Relaxed crystal structures

LaCd5Sb4 (P-3m1), relaxed in r2SCAN:
{"group": "P-3m1", "cell": {"a": 4.714, "c": 15.156}, "sites": [["La", "1a", 0, 0, 0], ["Cd", "1b", 0, 0, 0.5], ["Cd", "2d", "1/3", "2/3", 0.1977], ["Cd", "2d", "1/3", "2/3", 0.6698], ["Sb", "2d", "1/3", "2/3", 0.39], ["Sb", "2d", "1/3", "2/3", 0.8787]]}

LaAu4Sb2 (R-3m), relaxed in r2SCAN:
{"group": "R-3m", "cell": {"a": 4.725, "c": 25.367}, "sites": [["La", "3a", 0, 0, 0], ["Au", "6c", 0, 0, 0.404], ["Au", "6c", 0, 0, 0.1412], ["Sb", "6c", 0, 0, 0.248]]}

LaAg4Sb2 (R-3m), no spin, relaxed in r2SCAN:
{"group": "R-3m", "cell": {"a": 4.679, "c": 25.278}, "sites": [["La", "3a", 0, 0, 0], ["Ag", "6c", 0, 0, 0.4396], ["Ag", "6c", 0, 0, 0.1483], ["Sb", "6c", 0, 0, 0.2606]]}

LaAu3Sb2 (P4/nmm), relaxed in r2SCAN:
{"group": "P4/nmm", "origin": 2, "cell": {"a": 4.445, "c": 14.285}, "sites": [["La", "2c", 0.25, 0.25, 0.1822], ["Au", "4f", 0.75, 0.25, 0.3702], ["Au", "2c", 0.25, 0.25, 0.5009], ["Sb", "2a", 0.75, 0.25, 0], ["Sb", "2c", 0.25, 0.25, 0.752]]}

LaAu2Sb (P63/mmc), relaxed in r2SCAN:
{"group": "P6_3/mmc", "cell": {"a": 4.838, "c": 9.594}, "sites": [["La", "2c", "1/3", "2/3", 0.25], ["Sb", "2a", 0, 0, 0], ["Au", "4f", "1/3", "2/3", 0.6024]]}

La2Au6Sb3 (R-3m), relaxed in r2SCAN:
{"group": "R-3m", "cell": {"a": 4.778, "c": 40.04}, "sites": [["La", "6c", 0, 0, 0.7267], ["Au", "6c", 0, 0, 0.359], ["Au", "6c", 0, 0, 0.4319], ["Au", "6c", 0, 0, 0.8103], ["Sb", "3a", 0, 0, 0], ["Sb", "6c", 0, 0, 0.1206]]}

La2Au6Sb3 (C2/m), no spin, relaxed in r2SCAN:
{"group": "C2/m", "cell": {"a": 8.391, "b": 4.801, "c": 13.789, "beta": 103.14}, "sites": [["La", "4i", 0.7304, 0, 0.1789], ["Au", "4i", 0.3611, 0, 0.075], ["Au", "4i", 0.4284, 0, 0.2878], ["Au", "4i", 0.6978, 0, 0.4547], ["Sb", "2a", 0, 0, 0], ["Sb", "4i", 0.1312, 0, 0.346]]}

La2Au7Sb3 (R32), relaxed in PBE:
{"group": "R32", "cell": {"a": 4.967, "c": 39.735}, "sites": [["La", "6c", 0, 0, 0.7234], ["Au", "6c", 0, 0, 0.3586], ["Au", "6c", 0, 0, 0.431], ["Au", "9e", 0.3306, 0, 0.5], ["Sb", "3a", 0, 0, 0], ["Sb", "6c", 0, 0, 0.1081]]}

La2Au7Sb3 (R32), relaxed in r2SCAN:
{"group": "R32", "cell": {"a": 4.928, "c": 39.708}, "sites": [["La", "6c", 0, 0, 0.7234], ["Au", "6c", 0, 0, 0.3591], ["Au", "6c", 0, 0, 0.4312], ["Au", "9e", 0.3307, 0, 0.5], ["Sb", "3a", 0, 0, 0], ["Sb", "6c", 0, 0, 0.1088]]}

LaAu2Sb (R-3m), no spin, relaxed in r2SCAN:
{"group": "R-3m", "cell": {"a": 4.821, "c": 43.653}, "sites": [["La", "6c", 0, 0, 0.7215], ["La", "3b", 0, 0, 0.5], ["Au", "6c", 0, 0, 0.3561], ["Au", "6c", 0, 0, 0.4209], ["Au", "6c", 0, 0, 0.7971], ["Sb", "3a", 0, 0, 0], ["Sb", "6c", 0, 0, 0.113]]}

La2Au7Sb3 (C2/m), no spin, relaxed in r2SCAN:
{"group": "C2/m", "cell": {"a": 8.41, "b": 4.83, "c": 14.206, "beta": 98.68}, "sites": [["La", "4i", 0.2925, 0, 0.3332], ["Au", "2a", 0, 0, 0], ["Au", "4i", 0.3331, 0, 0.9682], ["Au", "4i", 0.351, 0, 0.5717], ["Au", "4i", 0.4077, 0, 0.7779], ["Sb", "2c", 0, 0, 0.5], ["Sb", "4i", 0.0788, 0, 0.8209]]}

La2Au7Sb3 (P321), relaxed in PBE:
{"group": "P321", "cell": {"a": 4.928, "c": 13.427}, "sites": [["La", "2d", "2/3", "1/3", 0.1686], ["Au", "2d", "1/3", "2/3", 0.0754], ["Au", "2d", "1/3", "2/3", 0.3016], ["Au", "3f", 0.336, 0, 0.5], ["Sb", "1a", 0, 0, 0], ["Sb", "2c", 0, 0, 0.3149]]}

La2Au7Sb3 (R32), no spin, relaxed in r2SCAN:
{"group": "R32", "cell": {"a": 4.877, "c": 40.786}, "sites": [["La", "6c", 0, 0, 0.3904], ["Au", "6c", 0, 0, 0.6908], ["Au", "6c", 0, 0, 0.7621], ["Au", "9e", 0.3298, 0, 0.5], ["Sb", "3a", 0, 0, 0], ["Sb", "6c", 0, 0, 0.1082]]}

LaAu5Sb2 (R3), relaxed in r2SCAN:
{"group": "R3", "cell": {"a": 4.914, "c": 26.058}, "sites": [["La", "3a", 0, 0, 0], ["Au", "3a", 0, 0, 0.3889], ["Au", "3a", 0, 0, 0.2715], ["Au", "9b", 0.3297, 0.0005, 0.1656], ["Sb", "3a", 0, 0, 0.7435], ["Sb", "3a", 0, 0, 0.5893]]}
